Relaxed point defects in TiCoGa5 (P4/mmm)

Each is one defect in a periodic cell, named by the atoms that it adds and removes. Nearby atoms may have rearranged, and its site needn't be the most stable one. Unless it was free, the lattice is the bulk crystal's, which may come from another functional.

One interstitial H atom (Co2Ga10HTi2), relaxed in r2SCAN with the lattice free:
15
Lattice="-3.9698 -3.9699 0 -8.095 0.1552 -0.0001 20.2375 -0.3881 -6.4843" pbc="T T T"
Ti 8.177 -4.199 -6.449
Ga 10.18 -2.196 -6.418
Ga 6.107 -4.084 -4.596
Ga 12.262 -2.299 -4.596
Ga 8.128 -2.183 -4.536
Ga 6.068 -0.123 -4.536
H 2.913 -1.213 -3.234
Co 3.966 -0.16 -3.234
Co 8.092 -0.158 -3.234
Ga -1.988 -3.929 -1.873
Ga -3.928 -1.989 -1.873
Ga 0.033 -2.028 -1.933
Ga -2.027 0.032 -1.933
Ga -6.01 -1.885 -0.051
Ti -8.013 -3.888 -0.02
